Relaxed surfaces of CuIr2O6 (P321)

Miller indices refer to the conventional cell with roughly a = 8.7 Å, c = 4.3 Å. A slab's termination, or an adsorbate's site, needn't be the most stable one. Unless it was free, the lattice is the bulk crystal's, which may come from another functional.

A (10-10) slab with OH added as an adsorbate (Cu12HIr24O73), relaxed in RPBE with the first 54 atoms held:
110
Lattice="-8.7334 0 0 -4.3667 -8.7083 0 0 0 28.7613" pbc="T T F"
O -10.458 -6.994 5.818
O -6.092 -6.994 5.818
O -5.358 -1.359 5.918
O -0.991 -1.359 5.918
O -9.907 -4.232 6.038
O -5.54 -4.232 6.038
Cu -6.624 -0.015 6.661
Cu -2.257 -0.015 6.661
Ir -8.947 -2.765 6.783
Ir -4.581 -2.765 6.783
Ir -10.891 -5.672 6.99
Ir -6.524 -5.672 6.99
O -7.765 -4.356 7.541
O -3.399 -4.356 7.541
O -12.067 -7.317 7.646
O -7.7 -7.317 7.646
O -7.54 -1.549 7.58
O -3.174 -1.549 7.58
O -9.756 -5.862 8.513
O -5.389 -5.862 8.513
O -5.471 -0.124 8.54
O -1.104 -0.124 8.54
O -9.766 -2.956 8.57
O -5.399 -2.956 8.57
Ir -8.734 -7.431 9.34
Ir -4.367 -7.431 9.34
Ir -6.547 -1.555 9.347
Ir -2.18 -1.555 9.347
Cu -8.673 -4.381 9.39
Cu -4.307 -4.381 9.39
O -7.66 -5.879 10.126
O -3.293 -5.879 10.126
O -7.63 -0.111 10.171
O -3.263 -0.111 10.171
O -7.666 -2.915 10.269
O -3.299 -2.915 10.269
O -9.844 -7.264 11.003
O -5.478 -7.264 11.003
O -9.791 -4.313 11.073
O -5.425 -4.313 11.073
O -5.481 -1.479 11.06
O -1.115 -1.479 11.06
Ir -10.919 -5.759 11.767
Ir -6.552 -5.759 11.767
Cu -6.554 -0.01 11.883
Cu -2.187 -0.01 11.883
Ir -8.738 -2.854 11.973
Ir -4.371 -2.854 11.973
O -12.001 -7.195 12.635
O -7.635 -7.195 12.635
O -7.625 -4.339 12.678
O -3.258 -4.339 12.678
O -7.626 -1.434 12.808
O -3.259 -1.434 12.808
O -9.846 -5.784 13.451
O -5.479 -5.79 13.454
O -9.85 -8.691 13.583
O -5.483 -8.694 13.59
O -9.841 -2.838 13.63
O -5.472 -2.843 13.625
Ir -8.737 -7.206 14.285
Ir -4.369 -7.209 14.291
Cu -10.916 -4.357 14.382
Cu -6.544 -4.366 14.379
Ir -6.555 -1.408 14.492
Ir -2.192 -1.404 14.505
O -12.047 -8.668 15.194
O -7.693 -8.671 15.198
O -7.621 -5.836 15.192
O -3.259 -5.827 15.196
O -7.625 -2.912 15.252
O -3.272 -2.908 15.271
O -9.817 -7.251 15.975
O -5.424 -7.28 16.004
O -5.469 -4.482 16.09
O -9.833 -4.439 16.101
O -5.457 -1.548 16.132
O -1.072 -1.52 16.138
Ir -10.925 -5.883 16.909
Ir -6.551 -5.926 16.9
Ir -4.389 -3.075 16.939
Ir -8.713 -3.047 16.922
Cu -8.721 -0.053 16.889
Cu -4.487 -0.032 16.865
O -12.073 -7.264 17.693
O -7.722 -7.311 17.658
O -7.638 -4.497 17.691
O -3.263 -4.455 17.721
O -7.624 -1.559 17.744
O -3.41 -1.494 17.783
O -9.778 -2.941 18.588
O -9.792 -8.626 18.683
O -9.931 -5.86 18.654
O -5.571 -5.927 18.69
O -5.399 -3.009 18.694
O -0.925 -0.028 18.667
Ir -2.19 -1.314 19.223
Ir -8.58 -7.169 19.42
Ir -6.541 -1.357 19.421
Ir -4.136 -7.115 19.484
Cu -6.595 -4.412 19.542
Cu -10.837 -4.357 19.599
O -7.53 -8.581 20.147
O -7.401 -2.786 20.223
O -12.003 -8.587 20.269
O -7.796 -5.775 20.311
O -3.376 -5.696 20.341
O -2.645 -2.618 20.426
H -4.752 -1.844 21.048
O -5.445 -1.153 21.027

A (10-10) slab with O2H added as an adsorbate (Cu12HIr24O74), relaxed in RPBE with the first 54 atoms held:
111
Lattice="-8.7334 0 0 -4.3667 -8.7083 0 0 0 28.7613" pbc="T T F"
O -10.458 -6.994 5.818
O -6.092 -6.994 5.818
O -5.358 -1.359 5.918
O -0.991 -1.359 5.918
O -9.907 -4.232 6.038
O -5.54 -4.232 6.038
Cu -6.624 -0.015 6.661
Cu -2.257 -0.015 6.661
Ir -8.947 -2.765 6.783
Ir -4.581 -2.765 6.783
Ir -10.891 -5.672 6.99
Ir -6.524 -5.672 6.99
O -7.765 -4.356 7.541
O -3.399 -4.356 7.541
O -12.067 -7.317 7.646
O -7.7 -7.317 7.646
O -7.54 -1.549 7.58
O -3.174 -1.549 7.58
O -9.756 -5.862 8.513
O -5.389 -5.862 8.513
O -5.471 -0.124 8.54
O -1.104 -0.124 8.54
O -9.766 -2.956 8.57
O -5.399 -2.956 8.57
Ir -8.734 -7.431 9.34
Ir -4.367 -7.431 9.34
Ir -6.547 -1.555 9.347
Ir -2.18 -1.555 9.347
Cu -8.673 -4.381 9.39
Cu -4.307 -4.381 9.39
O -7.66 -5.879 10.126
O -3.293 -5.879 10.126
O -7.63 -0.111 10.171
O -3.263 -0.111 10.171
O -7.666 -2.915 10.269
O -3.299 -2.915 10.269
O -9.844 -7.264 11.003
O -5.478 -7.264 11.003
O -9.791 -4.313 11.073
O -5.425 -4.313 11.073
O -5.481 -1.479 11.06
O -1.115 -1.479 11.06
Ir -10.919 -5.759 11.767
Ir -6.552 -5.759 11.767
Cu -6.554 -0.01 11.883
Cu -2.187 -0.01 11.883
Ir -8.738 -2.854 11.973
Ir -4.371 -2.854 11.973
O -12.001 -7.195 12.635
O -7.635 -7.195 12.635
O -7.625 -4.339 12.678
O -3.258 -4.339 12.678
O -7.626 -1.434 12.808
O -3.259 -1.434 12.808
O -9.847 -5.791 13.456
O -5.483 -5.788 13.455
O -9.847 -8.692 13.586
O -5.479 -8.696 13.58
O -9.839 -2.84 13.627
O -5.47 -2.839 13.628
Ir -8.733 -7.212 14.292
Ir -4.372 -7.207 14.287
Cu -6.556 -4.362 14.381
Cu -2.188 -4.364 14.379
Ir -6.547 -1.403 14.499
Ir -2.19 -1.405 14.493
O -12.047 -8.665 15.189
O -7.68 -8.666 15.19
O -7.629 -5.836 15.206
O -3.257 -5.836 15.207
O -7.624 -2.907 15.261
O -3.27 -2.91 15.251
O -9.792 -7.271 16.007
O -5.453 -7.267 15.988
O -9.845 -4.464 16.081
O -5.494 -4.457 16.102
O -5.434 -1.512 16.142
O -1.077 -1.526 16.126
Ir -10.919 -5.912 16.915
Ir -6.569 -5.919 16.91
Ir -8.743 -3.078 16.914
Ir -4.371 -3.076 16.922
Cu -4.409 -0.006 16.91
Cu -0.057 -0.032 16.853
O -12.053 -7.325 17.688
O -7.65 -4.482 17.707
O -3.265 -4.48 17.715
O -7.706 -1.522 17.735
O -3.343 -1.51 17.729
O -7.725 -7.269 17.766
O -5.537 -5.896 18.638
O -9.786 -2.957 18.594
O -5.403 -2.974 18.634
O -9.919 -5.887 18.684
O -0.972 -0.004 18.663
O -5.343 -0.04 18.774
Ir -6.611 -1.346 19.285
Ir -2.208 -1.306 19.255
Ir -4.172 -7.133 19.461
Ir -8.611 -7.161 19.551
Cu -10.869 -4.365 19.591
Cu -6.467 -4.384 19.566
O -11.99 -8.618 20.209
O -7.463 -8.561 20.21
O -3.405 -5.729 20.327
O -7.677 -5.66 20.353
O -7.05 -2.68 20.439
O -2.653 -2.628 20.423
O -9.58 -7.156 21.257
H -8.461 -5.699 21.648
O -9.237 -6.16 22.169

A (10-10) slab with O2H added as an adsorbate (Cu12HIr24O74), relaxed in RPBE with the first 54 atoms held:
111
Lattice="-8.7334 0 0 -4.3667 -8.7083 0 0 0 28.7613" pbc="T T F"
O -10.458 -6.994 5.818
O -6.092 -6.994 5.818
O -5.358 -1.359 5.918
O -0.991 -1.359 5.918
O -9.907 -4.232 6.038
O -5.54 -4.232 6.038
Cu -6.624 -0.015 6.661
Cu -2.257 -0.015 6.661
Ir -8.947 -2.765 6.783
Ir -4.581 -2.765 6.783
Ir -10.891 -5.672 6.99
Ir -6.524 -5.672 6.99
O -7.765 -4.356 7.541
O -3.399 -4.356 7.541
O -12.067 -7.317 7.646
O -7.7 -7.317 7.646
O -7.54 -1.549 7.58
O -3.174 -1.549 7.58
O -9.756 -5.862 8.513
O -5.389 -5.862 8.513
O -5.471 -0.124 8.54
O -1.104 -0.124 8.54
O -9.766 -2.956 8.57
O -5.399 -2.956 8.57
Ir -8.734 -7.431 9.34
Ir -4.367 -7.431 9.34
Ir -6.547 -1.555 9.347
Ir -2.18 -1.555 9.347
Cu -8.673 -4.381 9.39
Cu -4.307 -4.381 9.39
O -7.66 -5.879 10.126
O -3.293 -5.879 10.126
O -7.63 -0.111 10.171
O -3.263 -0.111 10.171
O -7.666 -2.915 10.269
O -3.299 -2.915 10.269
O -9.844 -7.264 11.003
O -5.478 -7.264 11.003
O -9.791 -4.313 11.073
O -5.425 -4.313 11.073
O -5.481 -1.479 11.06
O -1.115 -1.479 11.06
Ir -10.919 -5.759 11.767
Ir -6.552 -5.759 11.767
Cu -6.554 -0.01 11.883
Cu -2.187 -0.01 11.883
Ir -8.738 -2.854 11.973
Ir -4.371 -2.854 11.973
O -12.001 -7.195 12.635
O -7.635 -7.195 12.635
O -7.625 -4.339 12.678
O -3.258 -4.339 12.678
O -7.626 -1.434 12.808
O -3.259 -1.434 12.808
O -9.847 -5.786 13.452
O -5.482 -5.786 13.454
O -9.846 -8.699 13.584
O -5.484 -8.688 13.586
O -9.837 -2.84 13.627
O -5.47 -2.842 13.631
Ir -8.74 -7.207 14.287
Ir -4.37 -7.207 14.287
Cu -10.916 -4.361 14.377
Cu -6.558 -4.361 14.381
Ir -6.553 -1.408 14.499
Ir -2.184 -1.405 14.496
O -12.047 -8.667 15.193
O -7.685 -8.667 15.198
O -7.631 -5.83 15.202
O -3.262 -5.83 15.195
O -7.63 -2.91 15.272
O -3.253 -2.911 15.259
O -9.808 -7.259 15.989
O -5.437 -7.257 15.993
O -9.861 -4.459 16.105
O -5.475 -4.461 16.092
O -5.432 -1.537 16.137
O -1.068 -1.523 16.128
Ir -10.935 -5.925 16.895
Ir -6.567 -5.905 16.912
Ir -8.757 -3.074 16.936
Ir -4.353 -3.085 16.919
Cu -4.389 -0.059 16.865
Cu -0.054 -0.008 16.877
O -12.054 -7.28 17.737
O -7.71 -7.302 17.681
O -7.641 -4.471 17.718
O -3.272 -4.502 17.706
O -3.271 -1.583 17.761
O -7.746 -1.523 17.767
O -5.399 -3.001 18.583
O -5.352 -0.037 18.623
O -5.422 -8.678 18.66
O -9.932 -5.906 18.666
O -5.584 -5.905 18.666
O -9.775 -2.979 18.659
Ir -6.529 -1.398 19.208
Ir -2.225 -1.327 19.368
Ir -4.277 -7.278 19.5
Ir -8.565 -7.124 19.453
Cu -6.461 -4.426 19.621
Cu -2.231 -4.444 19.573
O -7.719 -8.624 20.203
O -7.524 -0.012 20.2
O -3.408 -5.852 20.325
O -7.766 -5.751 20.339
O -6.963 -2.69 20.433
O -2.792 -2.736 20.406
O -5.361 -7.735 21.147
H -8.783 -0.673 21.099
O -1.034 -0.49 21.258
